Relaxed structures from a DFT study of W on Zr's site in HfZrO4 (P-1)

They can include metastable forms and reference structures, such as a clean host or a free molecule. Learned potentials proposed many of the starting structures, and made any amorphous part.

A periodic cell (Hf12O48WZr11, charge +2), relaxed in r2SCAN:
72
Lattice="-6.0065 5.1987 -5.2178 -6.0416 -5.2094 -5.2139 -3.3502 0.0228 10.493" pbc="T T T"
O -8.706 -0.824 -6.956
W -10.253 0.248 -6.716
Hf -7.363 -2.416 -6.273
O -9.132 1.607 -6.087
O -10.856 -1.142 -5.44
O -6.287 -3.908 -5.062
O -11.324 1.242 -5.136
O -6.266 1.277 -5.117
O -8.117 3.43 -4.456
O -8.114 -1.726 -4.417
Hf -9.803 -2.833 -4.1
Hf -9.842 2.41 -4.075
Zr -12.067 -0.205 -3.655
Zr -6.925 -0.208 -3.696
O -8.656 0.892 -3.423
O -10.477 -1.352 -2.74
O -5.365 -1.383 -2.709
O -5.247 3.922 -2.7
O -10.969 1.374 -2.475
O -5.813 1.385 -2.497
O -5.74 -3.926 -2.372
O -12.768 -0.873 -1.753
O -7.65 -0.866 -1.778
O -2.527 -0.925 -1.797
O -7.632 4.298 -1.822
Zr -9.37 0.23 -1.499
Zr -4.234 0.22 -1.509
Zr -14.487 0.234 -1.449
Hf -6.457 2.818 -1.085
Hf -6.499 -2.359 -1.04
O -8.176 -3.479 -0.751
O -3.038 1.744 -0.801
O -8.171 1.753 -0.787
O -10.029 -1.269 -0.086
O -4.905 -1.279 -0.088
O -5.347 1.324 0.134
O -10.493 1.284 0.154
O -7.223 -1.733 0.842
O -7.149 3.472 0.808
O -12.345 -1.72 0.87
Hf -8.957 -2.805 1.135
Hf -8.906 2.403 1.108
Zr -0.917 -0.254 1.51
Zr -11.152 -0.196 1.532
Zr -6.031 -0.196 1.551
O -7.766 0.889 1.839
O -2.592 0.905 1.825
O -7.764 -4.298 1.856
O -12.956 0.835 1.953
O -4.439 -1.342 2.525
O -9.687 -1.335 2.564
O -9.54 3.848 2.552
O -10.071 -3.846 2.805
O -10.096 1.359 2.768
O -4.913 1.355 2.764
O -6.764 -0.879 3.461
Zr -3.342 0.229 3.747
Zr -8.475 0.242 3.758
Hf -5.583 -2.37 4.181
Hf -10.648 2.839 4.163
Hf -5.556 2.823 4.167
O -7.278 -3.484 4.519
O -7.282 1.757 4.472
O -4.007 -1.267 5.149
O -9.133 -1.267 5.162
O -9.133 3.938 5.164
O -4.467 1.296 5.386
O -6.322 -1.747 6.092
Hf -8.05 -2.766 6.361
Hf -8.009 2.407 6.357
Zr -5.128 -0.207 6.789
O -6.863 0.882 7.073

A periodic cell (Hf12O48WZr11, atomic moments summing to 1.9 μB), relaxed in r2SCAN:
72
Lattice="-6.0065 5.1987 -5.2178 -6.0416 -5.2094 -5.2139 -3.3502 0.0228 10.493" pbc="T T T"
O -8.6 -0.863 -6.971
W -10.293 0.22 -6.755
Hf -7.384 -2.382 -6.296
Hf -7.371 2.792 -6.304
O -9.081 1.715 -6.023
O -10.883 -1.263 -5.318
O -6.28 -3.921 -5.099
O -11.37 1.24 -5.144
O -6.247 1.275 -5.098
O -8.101 -1.75 -4.391
O -8.101 3.448 -4.411
Hf -9.833 -2.809 -4.109
Hf -9.809 2.368 -4.132
Zr -12.039 -0.221 -3.674
Zr -6.919 -0.22 -3.691
O -8.639 0.878 -3.395
O -10.463 -1.354 -2.69
O -5.338 -1.36 -2.716
O -5.27 3.883 -2.692
O -5.852 -3.868 -2.48
O -10.958 1.358 -2.475
O -5.816 1.382 -2.483
O -12.778 -0.881 -1.759
O -7.635 -0.872 -1.765
O -2.508 -0.872 -1.791
O -7.629 4.321 -1.79
Zr -14.507 0.227 -1.464
Zr -9.358 0.233 -1.48
Zr -4.237 0.228 -1.506
Hf -6.466 -2.392 -1.071
Hf -6.433 2.849 -1.067
O -8.196 -3.46 -0.771
O -3.045 1.74 -0.794
O -8.165 1.752 -0.77
O -10.03 -1.267 -0.069
O -4.903 -1.282 -0.101
O -5.363 1.29 0.138
O -10.499 1.286 0.163
O -7.217 -1.743 0.835
O -7.192 3.479 0.826
O -12.358 -1.708 0.857
Hf -8.946 -2.808 1.127
Hf -8.917 2.399 1.122
Zr -6.022 -0.22 1.544
Zr -0.892 -0.218 1.524
Zr -11.163 -0.201 1.585
O -7.763 -4.309 1.839
O -7.754 0.888 1.836
O -2.625 0.88 1.804
O -12.914 0.896 1.937
O -4.445 -1.354 2.514
O -9.617 -1.337 2.55
O -9.557 3.857 2.538
O -10.077 -3.828 2.78
O -10.064 1.368 2.775
O -4.932 1.366 2.758
O -6.76 -0.881 3.463
Zr -3.346 0.23 3.723
Zr -8.475 0.244 3.757
Hf -5.579 -2.379 4.171
Hf -5.557 2.834 4.173
O -7.283 -3.481 4.497
O -7.275 1.753 4.473
O -4.01 -1.269 5.136
O -9.136 -1.263 5.159
O -9.129 3.94 5.167
O -4.472 1.294 5.376
O -6.331 -1.728 6.073
Hf -8.06 -2.791 6.366
Hf -8.031 2.417 6.364
Zr -5.137 -0.207 6.784
O -6.864 0.9 7.067

A periodic cell (Hf12O48WZr11, charge -2), relaxed in r2SCAN:
72
Lattice="-6.0065 5.1987 -5.2178 -6.0416 -5.2094 -5.2139 -3.3502 0.0228 10.493" pbc="T T T"
O -8.612 -0.87 -6.98
W -10.452 0.199 -6.784
Hf -7.408 -2.368 -6.305
Hf -7.417 2.787 -6.288
O -9.101 1.738 -6.034
O -6.267 -3.934 -5.15
O -10.801 -1.338 -5.235
O -11.432 1.307 -5.071
O -6.256 1.261 -5.104
O -8.076 -1.784 -4.376
O -8.1 3.448 -4.424
Hf -9.785 2.343 -4.161
Hf -9.833 -2.824 -4.101
Zr -12.006 -0.217 -3.695
Zr -6.912 -0.237 -3.682
Zr -6.82 4.976 -3.644
O -8.629 0.856 -3.384
O -10.444 -1.365 -2.656
O -5.304 -1.347 -2.724
O -5.226 3.754 -2.68
O -6.019 -3.787 -2.575
O -10.932 1.336 -2.451
O -5.823 1.335 -2.482
O -12.783 -0.894 -1.781
O -7.619 -0.885 -1.761
O -2.499 -0.858 -1.81
O -7.686 4.266 -1.835
Zr -14.516 0.221 -1.476
Zr -9.333 0.23 -1.456
Zr -4.246 0.223 -1.506
Hf -6.433 -2.426 -1.071
Hf -6.367 2.911 -1.049
O -8.196 -3.478 -0.769
O -8.147 1.749 -0.76
O -3.046 1.727 -0.803
O -10.041 -1.263 -0.055
O -4.9 -1.274 -0.104
O -5.368 1.267 0.136
O -10.5 1.29 0.172
O -12.375 -1.717 0.836
O -7.249 -1.713 0.826
O -7.205 3.515 0.811
Hf -8.95 -2.812 1.114
Hf -8.912 2.401 1.104
Zr -6.024 -0.233 1.529
Zr -11.223 -0.197 1.621
O -7.757 -4.297 1.842
O -2.647 0.827 1.782
O -7.75 0.903 1.843
O -12.988 0.869 1.896
O -4.475 -1.375 2.499
O -9.619 -1.333 2.545
O -9.555 3.867 2.514
O -10.086 -3.824 2.759
O -10.069 1.376 2.771
O -4.95 1.361 2.752
O -6.776 -0.896 3.451
Zr -8.49 0.244 3.746
Zr -3.332 0.218 3.685
Hf -5.579 -2.388 4.159
Hf -5.558 2.839 4.173
O -7.273 -3.489 4.478
O -7.269 1.727 4.46
O -4.019 -1.274 5.119
O -9.135 -1.263 5.152
O -9.104 3.933 5.156
O -4.478 1.291 5.367
O -6.334 -1.731 6.062
Hf -8.078 -2.8 6.349
Hf -8.049 2.392 6.354
Zr -5.139 -0.209 6.768
O -6.861 0.89 7.058

A periodic cell (Hf12O48WZr11, charge -2, atomic moments summing to 2 μB), relaxed in r2SCAN:
72
Lattice="-6.0065 5.1987 -5.2178 -6.0416 -5.2094 -5.2139 -3.3502 0.0228 10.493" pbc="T T T"
O -8.508 -0.946 -7.021
W -10.153 0.122 -6.497
Hf -7.339 -2.418 -6.296
Hf -7.346 2.816 -6.256
O -9.026 1.728 -5.986
O -10.931 -1.381 -5.274
O -6.252 -3.967 -5.181
O -11.591 1.325 -5.2
O -6.227 1.267 -5.073
O -8.09 -1.765 -4.385
O -8.091 3.44 -4.391
Hf -9.831 2.267 -4.168
Hf -9.824 -2.83 -4.096
Zr -11.954 -0.192 -3.706
Zr -6.912 -0.231 -3.671
O -8.546 0.923 -3.314
O -6.106 -3.706 -2.683
O -10.394 -1.369 -2.662
O -5.277 -1.322 -2.713
O -5.306 3.856 -2.664
O -5.79 1.364 -2.456
O -10.94 1.337 -2.446
O -12.748 -0.891 -1.778
O -2.486 -0.869 -1.781
O -7.621 -0.85 -1.76
O -7.642 4.33 -1.775
Zr -14.468 0.222 -1.496
Zr -9.35 0.222 -1.464
Zr -4.232 0.217 -1.476
Hf -6.46 -2.415 -1.123
Hf -6.455 2.842 -1.061
O -8.266 -3.422 -0.812
O -3.027 1.731 -0.784
O -8.164 1.74 -0.736
O -10.051 -1.258 -0.052
O -4.89 -1.29 -0.101
O -10.488 1.302 0.191
O -5.361 1.254 0.151
O -7.246 -1.704 0.818
O -7.204 3.491 0.827
O -12.377 -1.686 0.851
Hf -8.936 -2.804 1.11
Hf -8.889 2.398 1.142
Zr -6.012 -0.258 1.536
Zr -0.872 -0.202 1.543
Zr -11.199 -0.184 1.611
O -7.742 -4.27 1.846
O -2.687 0.808 1.776
O -7.736 0.891 1.863
O -12.906 0.947 2.023
O -4.466 -1.385 2.526
O -9.577 -1.331 2.539
O -9.543 3.863 2.548
O -10.062 -3.833 2.755
O -10.044 1.373 2.81
O -4.949 1.363 2.767
O -6.765 -0.905 3.469
Zr -3.358 0.223 3.721
Zr -8.467 0.234 3.771
Hf -5.565 -2.386 4.189
Hf -5.551 2.84 4.176
O -7.243 -3.518 4.53
O -7.266 1.744 4.488
O -4.006 -1.266 5.146
O -9.126 -1.278 5.159
O -9.094 3.933 5.179
O -4.493 1.287 5.38
O -6.334 -1.711 6.078
Hf -8.069 -2.835 6.397
Hf -8.029 2.422 6.395
Zr -5.138 -0.212 6.787
O -6.839 0.92 7.09

A periodic cell (Hf12O48WZr11, charge -1, atomic moments summing to 1 μB), relaxed in r2SCAN:
72
Lattice="-6.0065 5.1987 -5.2178 -6.0416 -5.2094 -5.2139 -3.3502 0.0228 10.493" pbc="T T T"
O -8.566 -0.849 -6.97
W -10.337 0.239 -6.779
Hf -7.389 -2.369 -6.303
Hf -7.38 2.794 -6.283
O -9.06 1.734 -6.015
O -10.881 -1.282 -5.294
O -6.273 -3.927 -5.131
O -11.382 1.256 -5.112
O -6.236 1.27 -5.091
O -8.087 -1.766 -4.384
O -8.09 3.447 -4.4
Hf -9.829 -2.811 -4.112
Hf -9.787 2.362 -4.141
Zr -12.023 -0.222 -3.684
Zr -6.914 -0.228 -3.69
O -8.634 0.862 -3.387
O -10.449 -1.359 -2.679
O -5.32 -1.345 -2.718
O -5.248 3.824 -2.68
O -5.962 -3.82 -2.545
O -10.943 1.349 -2.461
O -5.814 1.359 -2.474
O -12.771 -0.882 -1.764
O -7.62 -0.879 -1.759
O -2.488 -0.855 -1.789
O -7.62 4.316 -1.783
Zr -14.507 0.228 -1.467
Zr -9.345 0.225 -1.47
Zr -4.228 0.223 -1.501
Hf -6.433 -2.409 -1.073
Hf -6.411 2.85 -1.059
O -8.185 -3.467 -0.772
O -8.159 1.748 -0.769
O -3.05 1.748 -0.806
O -10.027 -1.268 -0.061
O -4.889 -1.279 -0.099
O -5.361 1.277 0.141
O -10.493 1.282 0.169
O -7.214 -1.737 0.838
O -7.197 3.484 0.827
O -12.356 -1.713 0.854
Hf -8.936 -2.813 1.119
Hf -8.913 2.4 1.12
Zr -6.018 -0.227 1.543
Zr -11.175 -0.203 1.607
Zr -0.844 -0.215 1.551
O -7.755 -4.307 1.84
O -7.75 0.889 1.84
O -2.648 0.85 1.791
O -12.953 0.866 1.903
O -4.447 -1.361 2.514
O -9.593 -1.334 2.546
O -9.549 3.865 2.529
O -10.074 -3.823 2.767
O -10.059 1.376 2.776
O -4.937 1.367 2.759
O -6.755 -0.882 3.467
Zr -3.334 0.229 3.709
Zr -8.476 0.245 3.759
Hf -5.574 -2.386 4.174
Hf -5.555 2.837 4.178
O -7.276 -3.48 4.489
O -7.268 1.746 4.467
O -4.007 -1.271 5.131
O -9.125 -1.263 5.162
O -9.106 3.941 5.168
O -4.465 1.29 5.37
O -6.321 -1.741 6.084
Hf -8.071 -2.799 6.365
Hf -8.031 2.411 6.369
Zr -5.131 -0.208 6.777
O -6.86 0.889 7.063

A periodic cell (Hf12O48WZr11, charge +1, atomic moments summing to 1 μB), relaxed in r2SCAN:
72
Lattice="-6.0065 5.1987 -5.2178 -6.0416 -5.2094 -5.2139 -3.3502 0.0228 10.493" pbc="T T T"
O -8.664 -0.893 -6.977
W -10.247 0.246 -6.738
Hf -7.38 -2.403 -6.288
Hf -7.325 2.804 -6.323
O -9.124 1.656 -6.043
O -10.839 -1.229 -5.377
O -6.277 -3.923 -5.079
O -11.341 1.24 -5.138
O -6.259 1.274 -5.107
O -8.104 -1.741 -4.407
O -8.109 3.438 -4.44
Hf -9.819 -2.82 -4.108
Hf -9.828 2.39 -4.092
Zr -12.04 -0.22 -3.672
Zr -6.92 -0.219 -3.693
O -8.642 0.888 -3.409
O -10.466 -1.356 -2.711
O -5.352 -1.378 -2.716
O -5.267 3.9 -2.704
O -10.958 1.365 -2.473
O -5.808 1.38 -2.489
O -5.772 -3.9 -2.428
O -12.771 -0.883 -1.761
O -7.641 -0.876 -1.772
O -2.526 -0.924 -1.803
O -7.633 4.305 -1.804
Zr -14.491 0.229 -1.459
Zr -9.357 0.234 -1.488
Zr -4.235 0.219 -1.508
Hf -6.481 -2.381 -1.054
Hf -6.426 2.844 -1.08
O -8.181 -3.473 -0.758
O -3.024 1.705 -0.782
O -8.158 1.751 -0.777
O -10.026 -1.271 -0.077
O -4.903 -1.283 -0.094
O -5.353 1.301 0.136
O -10.491 1.283 0.161
O -7.218 -1.74 0.836
O -7.165 3.475 0.814
O -12.352 -1.714 0.857
Hf -8.946 -2.814 1.132
Hf -8.906 2.397 1.113
Zr -6.024 -0.209 1.548
Zr -0.902 -0.24 1.519
Zr -11.152 -0.208 1.558
O -7.755 -4.307 1.846
O -7.756 0.887 1.839
O -2.599 0.899 1.824
O -12.928 0.864 1.942
O -4.442 -1.347 2.521
O -9.548 3.846 2.545
O -9.647 -1.343 2.555
O -10.07 -3.843 2.791
O -10.078 1.357 2.775
O -4.922 1.36 2.76
O -6.762 -0.885 3.46
Zr -3.341 0.23 3.732
Zr -8.471 0.24 3.757
Hf -5.577 -2.376 4.175
Hf -5.554 2.828 4.168
O -7.274 -3.486 4.506
O -7.276 1.75 4.475
O -4.005 -1.271 5.143
O -9.135 -1.268 5.156
O -9.132 3.93 5.156
O -4.466 1.291 5.381
O -6.327 -1.737 6.076
Hf -8.056 -2.783 6.358
Hf -8.019 2.41 6.363
Zr -5.13 -0.212 6.786
O -6.856 0.893 7.073

A periodic cell (Hf24O96WZr23, charge +2), relaxed in r2SCAN:
144
Lattice="4.2063 -10.4216 -5.2528 -4.2767 -10.3946 5.2606 -6.9153 -0.0147 -10.4522" pbc="T T T"
Zr -3.628 -10.674 -14.197
O -2.408 -9.151 -12.864
O -4.333 -11.315 -12.29
O -4.318 -6.088 -12.261
W -0.923 -10.178 -11.993
Hf -3.168 -12.809 -11.581
Hf -3.172 -7.587 -11.541
O -4.871 -13.883 -11.28
O -4.852 -8.701 -11.263
O -1.524 -11.566 -10.713
O -6.733 -16.909 -10.568
O -6.714 -11.703 -10.575
O -6.706 -6.498 -10.574
O -6.692 -1.294 -10.567
O -1.989 -9.186 -10.413
O -3.856 -12.172 -9.676
O -3.883 -6.971 -9.654
O -3.924 -17.383 -9.648
Hf -5.649 -18.412 -9.381
Hf -5.624 -13.233 -9.379
Hf -5.629 -8.026 -9.371
Hf -5.592 -2.814 -9.381
Hf -0.507 -8.016 -9.35
Zr -2.73 -15.836 -8.951
Zr -7.88 -15.838 -8.933
Zr -7.85 -10.642 -8.934
Zr -2.735 -10.632 -8.935
Zr -7.84 -5.432 -8.942
Zr -2.705 -5.432 -8.944
O -4.463 -14.757 -8.666
O -4.444 -9.537 -8.664
O 0.678 -9.536 -8.696
O -4.433 -4.337 -8.67
O -6.317 -17.016 -7.951
O -6.255 -11.776 -7.961
O -1.149 -11.779 -8.015
O -6.249 -6.554 -7.958
O -1.121 -6.577 -7.967
O -6.159 -1.286 -7.934
O -1.638 -9.056 -7.751
O -6.762 -14.27 -7.722
O -1.643 -14.279 -7.737
O -6.747 -9.053 -7.722
O -6.732 -3.816 -7.741
O 1.682 -11.297 -7.055
O -3.482 -16.547 -7.048
O -8.564 -11.292 -7.009
O -3.44 -11.295 -7.031
O -8.558 -6.085 -7.011
O -3.423 -6.075 -7.023
Zr -0.041 -10.198 -6.768
Zr -5.156 -4.983 -6.756
Zr -5.19 -15.404 -6.742
Zr -5.171 -10.194 -6.747
Hf -2.245 -17.996 -6.341
Hf -7.4 -12.809 -6.31
Hf -2.28 -12.816 -6.325
Hf -7.386 -7.59 -6.313
Hf -2.265 -7.598 -6.311
O -4.076 -19.215 -6.105
O 1.157 -8.687 -6.053
O -9.121 -13.868 -6.004
O -3.997 -13.895 -6.03
O -9.084 -8.698 -5.978
O -3.989 -8.669 -6.033
O -3.962 -3.448 -6.05
O -0.731 -16.902 -5.361
O -0.719 -11.698 -5.367
O -0.69 -6.48 -5.35
O -5.848 -16.913 -5.33
O -5.833 -11.691 -5.333
O -5.829 -6.472 -5.334
O -6.315 -14.342 -5.1
O -1.188 -14.349 -5.121
O -6.309 -9.136 -5.099
O -1.172 -9.136 -5.128
O -6.265 -3.885 -5.114
O -1.166 -3.91 -5.135
O -3.069 -17.39 -4.474
O 2.103 -12.154 -4.45
O 2.12 -6.942 -4.454
O -3.043 -12.156 -4.422
O -8.148 -12.137 -4.389
O -3.012 -6.947 -4.419
O -2.989 -1.732 -4.436
Hf 0.376 -13.234 -4.156
Hf 0.403 -8.024 -4.157
Hf -4.753 -13.231 -4.132
Hf -4.724 -8.019 -4.138
Hf -4.685 -2.83 -4.131
Zr -1.861 -15.85 -3.718
Zr -6.953 -10.62 -3.721
Zr -1.84 -10.636 -3.719
Zr -1.805 -5.431 -3.712
O -3.59 -14.753 -3.436
O 1.555 -14.739 -3.45
O -3.587 -9.545 -3.428
O 1.602 -9.514 -3.437
O -3.541 -4.322 -3.434
O -8.753 -9.582 -3.307
O -0.268 -16.972 -2.742
O -5.484 -11.758 -2.692
O -0.252 -11.766 -2.747
O -5.359 -6.568 -2.711
O -0.227 -6.563 -2.739
O -0.76 -19.466 -2.484
O -5.879 -14.256 -2.478
O -0.761 -14.263 -2.508
O -5.901 -9.061 -2.478
O -0.732 -9.058 -2.509
O -0.718 -3.849 -2.514
O -2.58 -16.506 -1.811
O -2.567 -11.293 -1.8
O -2.533 -6.077 -1.798
O -7.852 -11.219 -1.722
Zr -4.292 -15.383 -1.501
Zr 0.831 -15.389 -1.537
Zr -4.276 -10.182 -1.5
Zr 0.847 -10.187 -1.535
Zr -4.254 -4.971 -1.505
Zr 0.863 -4.975 -1.529
Hf -1.403 -18.002 -1.081
Hf -1.381 -12.796 -1.09
Hf -1.364 -7.593 -1.092
Hf -1.347 -2.39 -1.097
Hf -6.508 -12.816 -1.038
O -3.1 -13.874 -0.794
O -3.091 -8.666 -0.797
O -3.07 -3.457 -0.803
O -4.949 -11.673 -0.097
O -0.275 -14.329 0.111
O -5.419 -9.117 0.132
O -0.269 -9.127 0.108
O -0.254 -3.921 0.103
O -0.299 -19.528 0.159
O -2.13 -12.139 0.808
O -2.118 -6.935 0.807
Hf -3.848 -13.208 1.104
Hf -3.828 -8.016 1.109
Zr -6.064 -10.613 1.555
O -2.684 -14.722 1.811
O -2.658 -9.519 1.819
O -4.481 -11.753 2.524
Zr -3.38 -10.181 3.734

A periodic cell (Hf24O96WZr23, atomic moments summing to 1.9 μB), relaxed in r2SCAN:
144
Lattice="4.2063 -10.4216 -5.2528 -4.2767 -10.3946 5.2606 -6.9153 -0.0147 -10.4522" pbc="T T T"
Zr -3.601 -10.651 -14.174
O -2.516 -9.089 -12.969
O -4.332 -11.308 -12.267
O -4.307 -6.097 -12.259
W -0.955 -10.208 -12.027
Hf -3.141 -12.794 -11.552
Hf -3.134 -7.617 -11.561
O -4.868 -13.887 -11.261
O -4.862 -8.684 -11.269
O -6.733 -16.903 -10.558
O -6.719 -11.7 -10.564
O -1.556 -11.691 -10.591
O -6.699 -6.496 -10.566
O -6.683 -1.293 -10.556
O -2.032 -9.183 -10.417
O -3.895 -12.162 -9.656
O -3.88 -6.973 -9.653
O -3.923 -17.371 -9.643
Hf -5.65 -18.433 -9.352
Hf -5.624 -13.235 -9.367
Hf -0.473 -8.057 -9.409
Hf -5.608 -8.034 -9.365
Hf -5.586 -2.822 -9.362
Zr -2.701 -10.647 -8.955
Zr -7.865 -15.84 -8.92
Zr -2.729 -15.846 -8.941
Zr -7.845 -10.64 -8.922
Zr -7.826 -5.435 -8.925
Zr -2.692 -5.447 -8.946
O -4.461 -14.749 -8.656
O -4.437 -9.548 -8.665
O 0.697 -9.549 -8.67
O -4.424 -4.342 -8.662
O -1.129 -11.779 -7.966
O -6.243 -6.567 -7.95
O -1.111 -6.579 -7.976
O -6.282 -16.983 -7.946
O -6.258 -11.774 -7.948
O -6.188 -1.338 -7.926
O -1.624 -9.067 -7.757
O -6.765 -14.263 -7.71
O -1.637 -14.268 -7.729
O -6.743 -9.059 -7.71
O -6.726 -3.836 -7.718
O -3.452 -16.49 -7.02
O -8.567 -11.291 -7.003
O -3.432 -11.295 -7.028
O 1.699 -11.296 -7.037
O -8.548 -6.09 -7.002
O -3.417 -6.089 -7.026
Zr -0.031 -10.197 -6.76
Zr -5.182 -15.396 -6.734
Zr -5.16 -10.196 -6.739
Zr -5.148 -4.987 -6.741
Hf -2.307 -18.027 -6.318
Hf -7.396 -12.799 -6.294
Hf -2.269 -12.807 -6.314
Hf -7.379 -7.6 -6.293
Hf -2.249 -7.603 -6.326
O -4.013 -19.104 -6.032
O -9.115 -13.873 -5.999
O -3.992 -13.877 -6.024
O -9.085 -8.694 -5.976
O -3.972 -8.675 -6.032
O 1.163 -8.676 -6.05
O -3.95 -3.481 -6.025
O -0.682 -6.49 -5.353
O -5.849 -16.901 -5.331
O -0.72 -16.902 -5.345
O -5.83 -11.689 -5.323
O -0.7 -11.696 -5.346
O -5.814 -6.486 -5.331
O -6.31 -14.338 -5.093
O -1.178 -14.342 -5.113
O -6.298 -9.136 -5.087
O -1.161 -9.136 -5.126
O -6.271 -3.922 -5.099
O -1.145 -3.929 -5.121
O -3.044 -17.365 -4.421
O -3.026 -12.151 -4.412
O 2.117 -12.161 -4.433
O -8.153 -12.133 -4.392
O 2.133 -6.95 -4.437
O -3.001 -6.95 -4.422
O -2.972 -1.757 -4.409
Hf 0.411 -8.024 -4.152
Hf -4.747 -13.224 -4.124
Hf 0.395 -13.231 -4.146
Hf -4.72 -8.022 -4.129
Hf -4.702 -2.813 -4.13
Zr -1.844 -15.842 -3.707
Zr -6.96 -10.623 -3.668
Zr -1.825 -10.634 -3.709
Zr -1.808 -5.429 -3.71
O -3.576 -14.74 -3.425
O 1.565 -14.744 -3.438
O -3.556 -9.537 -3.422
O 1.581 -9.537 -3.446
O -3.54 -4.336 -3.424
O -8.7 -9.521 -3.321
O -0.256 -16.97 -2.73
O -5.41 -11.755 -2.702
O -0.242 -11.767 -2.732
O -5.357 -6.564 -2.715
O -0.22 -6.562 -2.736
O -0.756 -19.461 -2.489
O -5.878 -14.25 -2.474
O -0.742 -14.259 -2.494
O -5.858 -9.054 -2.476
O -0.726 -9.054 -2.501
O -0.708 -3.85 -2.498
O -2.563 -16.487 -1.787
O -2.548 -11.284 -1.788
O -2.527 -6.081 -1.789
O -7.734 -11.266 -1.737
Zr -4.297 -15.386 -1.502
Zr 0.848 -15.386 -1.517
Zr -4.272 -10.18 -1.496
Zr 0.858 -10.186 -1.525
Zr -4.26 -4.984 -1.501
Zr 0.88 -4.981 -1.522
Hf -1.392 -17.997 -1.077
Hf -6.529 -12.782 -1.054
Hf -1.376 -12.797 -1.081
Hf -1.355 -7.591 -1.083
Hf -1.341 -2.39 -1.079
O -3.096 -13.871 -0.79
O -3.075 -8.665 -0.79
O -3.062 -3.464 -0.793
O -4.938 -11.68 -0.091
O -0.301 -19.53 0.128
O -0.28 -14.329 0.121
O -5.392 -9.123 0.143
O -0.266 -9.127 0.12
O -0.244 -3.923 0.119
O -2.127 -12.141 0.819
O -2.106 -6.935 0.817
Hf -3.85 -13.215 1.109
Hf -3.828 -8.008 1.109
Zr -6.063 -10.621 1.551
O -2.677 -14.726 1.818
O -2.656 -9.519 1.823
O -4.477 -11.754 2.53
Zr -3.382 -10.175 3.74
